Relaxed structures from a DFT study of interstitial H in amorphous In-Zn oxide (In:Zn = 1:2)

They can include metastable forms and reference structures, such as a clean host or a free molecule. Learned potentials proposed many of the starting structures, and made any amorphous part.

A periodic cell (HIn24O84Zn48, charge -1), relaxed in r2SCAN:
157
Lattice="12.4378 0 0 0 12.4378 0 0 0 12.4378" pbc="T T T"
O 12.326 2.074 0.054
In 2.116 2.413 0.071
In 12.328 12.308 0.134
Zn 4.276 7.676 0.166
O 2.04 0.289 0.377
In 11.656 8.43 0.372
Zn 2.146 10.01 0.694
O 5.532 0.767 0.816
O 4.05 10.669 0.76
H 6.497 9.155 0.915
Zn 8.599 1.618 1.037
O 7.206 9.747 1.194
Zn 10.234 5.496 1.255
O 8.609 12.15 1.305
Zn 3.747 0.184 1.409
O 3.654 3.059 1.446
Zn 5.795 2.889 1.486
O 8.468 4.628 1.481
Zn 6.742 11.722 1.516
O 9.935 7.473 1.626
Zn 7.028 5.941 1.717
Zn 11.748 2.609 1.846
O 1.593 5.916 1.751
In 3.674 5.261 1.969
O 4.1 7.396 2.114
O 0.05 8.413 2.274
O 12.162 11.918 2.277
O 10.153 1.714 2.363
O 5.659 4.754 2.351
O 7.389 2.217 2.509
O 11.131 4.393 2.498
O 1.115 2.7 2.6
Zn 2.118 7.885 2.58
Zn 10.17 12.171 2.558
In 8.489 8.872 2.674
O 2.251 9.954 2.678
Zn 4.199 10.48 2.788
Zn 1.005 0.684 3.091
O 7.176 7.318 3.093
Zn 0.304 10.221 3.083
In 9.069 3.454 3.182
O 9.632 10.471 3.236
O 5.747 11.811 3.186
O 2.974 0.52 3.284
In 0.657 4.811 3.348
Zn 11.064 7.514 3.311
In 3.145 2.623 3.603
Zn 5.328 7.65 3.633
Zn 6.306 1.177 3.797
O 2.8 4.721 3.903
O 4.917 9.411 4.245
O 5.184 2.727 4.309
Zn 5.979 4.558 4.308
O 12.163 6.427 4.432
O 9.553 7.943 4.436
O 7.974 4.8 4.529
O 2.373 7.783 4.65
O 0.466 0.755 4.945
Zn 8.103 6.762 4.911
O 11.954 9.786 4.857
O 9.776 2.595 5.041
Zn 6.166 11.072 5
O 5.22 6.275 5.067
Zn 0.545 8.164 5.199
Zn 11.692 2.178 5.337
O 0.221 3.953 5.287
Zn 3.262 6.111 5.251
In 9.775 9.934 5.272
Zn 2.752 0.184 5.401
Zn 8.958 0.878 5.372
O 7.103 0.62 5.523
O 7.608 9.877 5.452
In 3.37 9.519 5.58
Zn 12.304 11.555 5.748
O 2.912 2.203 5.787
O 4.421 11.55 5.934
O 10.185 11.992 5.942
O 1.834 10.906 5.955
Zn 8.412 3.829 6.112
Zn 4.863 2.579 6.232
In 11.667 5.564 6.336
In 1.659 3.597 6.808
O 6.067 4.158 6.792
Zn 5.922 6.163 6.908
O 7.693 7.079 6.864
O 0.014 7.464 6.929
O 2.939 5.372 7.021
O 9.877 4.864 7.15
O 12.002 2.282 7.311
O 2.783 8.667 7.441
In 7.479 9.242 7.417
O 9.784 9.516 7.385
Zn 7.138 0.907 7.556
O 8.31 2.579 7.571
O 5.103 1.45 7.808
O 12.221 11.573 7.785
Zn 1.588 6.805 7.925
O 0.488 5.052 8.017
O 5.443 9.796 7.985
In 4.639 11.782 8.011
Zn 11.287 8.464 8.065
In 1.633 10.396 8.055
O 7.822 11.602 8.136
In 9.998 11.66 8.076
In 10.298 3.01 8.261
Zn 8.791 6.175 8.265
In 0.577 0.93 8.54
O 2.599 12.278 8.491
O 1.873 2.633 8.708
In 6.624 3.592 8.725
O 5.378 6.778 8.724
Zn 3.812 5.537 8.802
Zn 3.715 2.202 9.107
In 4.151 8.501 9.085
O 10.191 7.201 9.179
O 0.321 9.178 9.215
O 10.26 1.123 9.264
O 4.626 3.95 9.513
O 7.806 5.066 9.623
O 7.606 8.889 9.576
O 6.94 1.798 9.713
Zn 0.784 4.037 9.652
O 2.558 6.9 9.661
Zn 7.075 10.845 9.836
O 10.223 10.702 9.945
O 11.229 3.949 9.96
Zn 9.508 8.879 9.959
O 2.867 10.076 10.104
O 5.256 11.7 10.137
Zn 8.65 1.144 10.315
Zn 6.565 7.308 10.346
Zn 12.118 10.694 10.268
Zn 11.069 5.937 10.385
O 0.598 12.434 10.434
Zn 1.557 8.54 10.617
Zn 2.578 12.236 10.617
O 3.606 1.526 10.95
O 5.114 8.508 11.087
In 5.738 1.09 11.233
O 7.809 12.031 11.181
Zn 10.946 2.671 11.353
O 1.643 4.114 11.357
Zn 4.725 4.317 11.402
O 12.389 6.994 11.43
Zn 4.511 10.362 11.359
In 8.058 4.458 11.71
O 9.081 2.51 11.802
O 9.802 5.721 11.825
O 9.784 9.044 11.949
O 6.232 3.336 12.018
In 1.755 6.078 12.037
In 9.583 11.273 12.031
O 7.114 6.536 12.147
O 0.383 10.123 12.153
O 3.878 5.712 12.292
Zn 8.805 7.424 12.311
O 2.339 8.146 12.393

A periodic cell (HIn24O84Zn48, charge -1), relaxed in HSE06:
157
Lattice="12.4378 0 0 0 12.4378 0 0 0 12.4378" pbc="T T T"
O 12.311 2.061 0.005
In 2.09 2.419 0.061
Zn 4.257 7.649 0.149
In 12.334 12.305 0.132
O 2.038 0.31 0.368
In 11.661 8.443 0.361
Zn 2.147 9.99 0.701
O 5.522 0.775 0.815
O 4.038 10.679 0.764
H 6.501 9.139 0.933
Zn 8.608 1.616 1.031
O 7.195 9.733 1.229
Zn 10.208 5.504 1.265
O 8.617 12.144 1.273
Zn 3.731 0.196 1.417
O 3.619 3.064 1.445
Zn 5.801 2.899 1.487
O 8.459 4.617 1.488
Zn 6.754 11.727 1.516
O 9.927 7.484 1.631
Zn 7.02 5.937 1.705
Zn 11.719 2.645 1.762
O 1.581 5.91 1.782
In 3.662 5.253 1.973
O 4.097 7.379 2.114
O 5.642 4.758 2.344
O 0.035 8.416 2.26
O 12.169 11.911 2.272
O 10.156 1.72 2.355
O 7.389 2.212 2.511
O 11.123 4.399 2.494
Zn 10.176 12.157 2.517
O 1.077 2.711 2.602
Zn 2.117 7.872 2.592
In 8.499 8.868 2.67
O 2.258 9.933 2.687
Zn 4.235 10.437 2.753
Zn 0.972 0.718 3.097
O 7.185 7.316 3.088
Zn 0.312 10.216 3.08
In 9.069 3.436 3.175
O 5.753 11.804 3.187
O 2.954 0.542 3.288
Zn 11.062 7.518 3.312
O 9.561 10.502 3.271
In 0.636 4.79 3.359
In 3.133 2.63 3.596
Zn 5.336 7.636 3.628
Zn 6.303 1.175 3.797
O 2.784 4.714 3.898
O 4.909 9.397 4.242
O 5.17 2.726 4.296
Zn 5.989 4.548 4.289
O 12.139 6.407 4.439
O 9.543 7.96 4.429
O 7.983 4.78 4.529
O 2.356 7.78 4.658
O 11.934 9.777 4.845
Zn 8.118 6.746 4.893
O 0.45 0.756 4.951
O 9.767 2.579 5.031
Zn 6.154 11.063 5.008
O 5.224 6.26 5.06
Zn 3.269 6.109 5.237
Zn 0.521 8.152 5.197
O 0.233 3.951 5.311
In 9.756 9.937 5.28
Zn 2.741 0.188 5.386
Zn 8.962 0.859 5.38
Zn 11.69 2.185 5.364
O 7.103 0.632 5.523
In 3.33 9.541 5.519
O 7.598 9.888 5.518
Zn 12.285 11.553 5.745
O 2.909 2.218 5.781
O 1.811 10.912 5.935
O 4.405 11.522 5.955
O 10.182 11.979 5.971
Zn 8.453 3.814 6.112
Zn 4.864 2.585 6.223
In 11.688 5.554 6.349
In 1.688 3.616 6.806
O 6.07 4.146 6.815
Zn 5.945 6.149 6.894
O 7.716 7.059 6.859
O 0.033 7.449 6.933
O 2.947 5.384 7.014
O 9.903 4.863 7.149
O 11.958 2.248 7.34
O 2.867 8.753 7.417
In 7.515 9.188 7.437
O 9.796 9.503 7.385
Zn 7.134 0.931 7.544
O 8.33 2.589 7.604
O 5.091 1.443 7.797
O 12.224 11.58 7.789
Zn 1.595 6.786 7.924
O 0.507 5.036 8.012
In 1.644 10.399 8.032
In 4.62 11.801 8.018
Zn 11.307 8.452 8.074
O 5.554 9.889 8.127
In 10.024 11.639 8.091
O 7.899 11.696 8.177
In 10.3 3.03 8.289
Zn 8.817 6.166 8.278
In 0.6 0.925 8.524
O 2.59 12.27 8.471
O 1.871 2.632 8.683
In 6.632 3.605 8.739
O 5.399 6.821 8.699
Zn 3.844 5.577 8.788
Zn 3.721 2.24 9.102
In 4.182 8.541 9.07
O 10.216 7.197 9.189
O 0.358 9.184 9.197
O 10.293 1.21 9.427
O 4.633 3.982 9.508
O 7.825 5.049 9.63
O 2.596 6.955 9.608
O 7.641 8.862 9.571
O 6.881 1.818 9.731
Zn 0.768 4.011 9.659
Zn 7.023 10.848 9.774
O 10.27 10.689 9.934
O 11.232 3.941 9.974
Zn 9.529 8.878 9.972
O 2.885 10.087 10.107
O 5.208 11.753 10.167
Zn 8.568 1.114 10.309
Zn 12.162 10.693 10.267
O 0.612 0.01 10.417
Zn 11.058 5.91 10.415
Zn 6.567 7.325 10.356
Zn 1.604 8.53 10.595
Zn 2.584 12.252 10.606
O 3.582 1.57 10.944
O 5.11 8.51 11.087
In 5.687 1.121 11.246
Zn 10.914 2.415 11.17
O 7.813 11.962 11.157
O 1.644 4.127 11.362
Zn 4.705 4.319 11.406
Zn 4.518 10.362 11.364
O 12.381 6.978 11.46
In 8.075 4.439 11.717
O 9.053 2.499 11.794
O 9.777 5.731 11.837
O 6.221 3.361 12.026
O 9.797 9.054 11.957
In 9.602 11.286 12
In 1.715 6.064 12.097
O 7.111 6.541 12.149
O 0.394 10.123 12.153
O 3.839 5.7 12.302
Zn 8.808 7.428 12.315
O 2.328 8.126 12.389

A periodic cell (In24O84Zn48), relaxed in r2SCAN:
156
Lattice="12.4378 0 0 0 12.4378 0 0 0 12.4378" pbc="T T T"
O 12.246 1.882 0.026
O 2.329 0.363 0.238
In 2.167 2.509 0.211
Zn 4.341 7.61 0.16
In 0.292 12.287 0.203
In 11.674 8.358 0.428
Zn 2.201 9.87 0.762
O 4.055 10.636 0.83
O 5.647 0.724 0.913
Zn 8.652 1.668 1.046
O 7.48 9.847 1.027
O 8.923 12.196 1.008
Zn 10.254 5.472 1.285
Zn 3.867 0.167 1.505
O 8.498 4.608 1.533
Zn 5.874 2.927 1.565
O 3.747 3.071 1.582
Zn 6.908 11.696 1.573
Zn 7.064 5.954 1.743
O 9.953 7.468 1.655
Zn 11.732 2.613 1.758
O 1.615 5.938 1.828
In 3.725 5.26 2.017
O 4.115 7.397 2.124
O 12.212 11.92 2.219
O 0.054 8.414 2.327
O 10.185 1.72 2.416
O 1.156 2.672 2.437
O 5.712 4.782 2.428
O 11.175 4.364 2.504
Zn 10.209 12.196 2.532
O 7.451 2.167 2.553
Zn 2.126 7.841 2.643
In 8.47 8.952 2.638
O 2.275 9.925 2.745
Zn 4.331 10.356 2.749
Zn 0.998 0.741 3.129
O 7.204 7.358 3.105
Zn 0.34 10.226 3.123
In 9.1 3.441 3.236
O 5.875 11.761 3.227
O 2.974 0.52 3.312
Zn 11.034 7.518 3.345
O 9.471 10.649 3.336
In 0.665 4.791 3.373
Zn 5.354 7.63 3.646
In 3.202 2.618 3.652
Zn 6.345 1.153 3.839
O 2.794 4.698 3.936
O 4.931 9.389 4.289
O 5.233 2.712 4.359
Zn 6.027 4.554 4.367
O 9.53 8.049 4.428
O 12.114 6.397 4.453
O 8.027 4.816 4.553
O 2.342 7.755 4.679
O 0.41 0.753 4.937
Zn 8.148 6.776 4.875
O 11.92 9.803 4.864
O 9.746 2.565 5.103
O 5.22 6.269 5.085
Zn 6.156 11.078 5.089
Zn 0.497 8.154 5.183
O 0.24 3.908 5.306
Zn 3.267 6.096 5.275
In 9.738 9.995 5.323
Zn 2.735 0.174 5.422
Zn 11.652 2.166 5.39
Zn 8.932 0.846 5.458
In 3.289 9.545 5.508
O 7.069 0.625 5.613
O 7.584 9.899 5.611
O 2.921 2.178 5.815
Zn 12.266 11.572 5.809
O 1.776 10.926 5.976
O 4.392 11.515 5.997
O 10.189 11.999 6.052
Zn 8.398 3.83 6.158
Zn 4.895 2.582 6.27
In 11.689 5.524 6.358
O 6.165 4.154 6.785
In 1.668 3.552 6.858
Zn 5.963 6.157 6.899
O 7.759 7.032 6.853
O 0.084 7.432 6.93
O 2.944 5.344 7.032
O 9.905 4.829 7.165
O 12.008 2.217 7.367
O 2.893 8.754 7.429
In 7.545 9.106 7.481
O 9.809 9.518 7.489
Zn 7.119 0.954 7.631
O 8.339 2.586 7.651
O 5.046 1.5 7.876
Zn 1.607 6.721 7.931
O 12.19 11.561 7.871
O 0.492 4.998 8.046
Zn 11.324 8.402 8.032
In 1.595 10.341 8.087
In 4.529 11.889 8.057
In 10.034 11.662 8.206
O 7.932 11.75 8.249
In 10.318 2.996 8.303
Zn 8.84 6.13 8.28
O 5.588 10.051 8.352
O 2.501 12.262 8.503
In 0.599 0.902 8.633
O 5.423 6.912 8.657
O 1.876 2.623 8.795
In 6.673 3.627 8.771
Zn 3.885 5.627 8.778
In 4.16 8.57 9.132
Zn 3.741 2.352 9.215
O 10.271 7.13 9.156
O 0.241 9.166 9.264
O 10.292 1.16 9.477
O 4.718 4.083 9.457
O 2.586 6.912 9.622
O 7.688 8.808 9.6
Zn 0.761 4.012 9.725
O 7.791 5.152 9.664
Zn 6.908 10.791 9.651
O 6.888 1.802 9.753
Zn 9.613 8.824 9.884
O 11.219 3.905 10.002
O 2.779 9.981 10.084
O 10.119 10.772 10.187
Zn 6.603 7.222 10.346
Zn 8.54 1.004 10.355
Zn 11.088 5.882 10.431
Zn 12.039 10.632 10.374
O 4.682 11.967 10.368
O 0.628 12.318 10.511
Zn 1.535 8.428 10.577
Zn 2.66 12.005 10.607
O 5.151 8.511 11.093
O 7.43 11.914 11.107
O 3.788 2.227 11.178
Zn 10.914 2.381 11.187
In 5.692 1.188 11.344
Zn 4.609 4.108 11.441
O 12.423 6.994 11.441
O 1.432 4.116 11.515
Zn 4.717 10.351 11.494
In 8.079 4.42 11.743
O 9.053 2.452 11.77
O 9.819 5.682 11.861
O 9.852 8.841 11.87
In 8.842 10.696 12.04
O 6.283 3.35 12.103
In 1.756 6.057 12.129
O 7.096 6.478 12.177
O 3.867 5.639 12.314
O 0.293 10.168 12.287
Zn 8.777 7.339 12.356
O 2.362 8.121 12.372
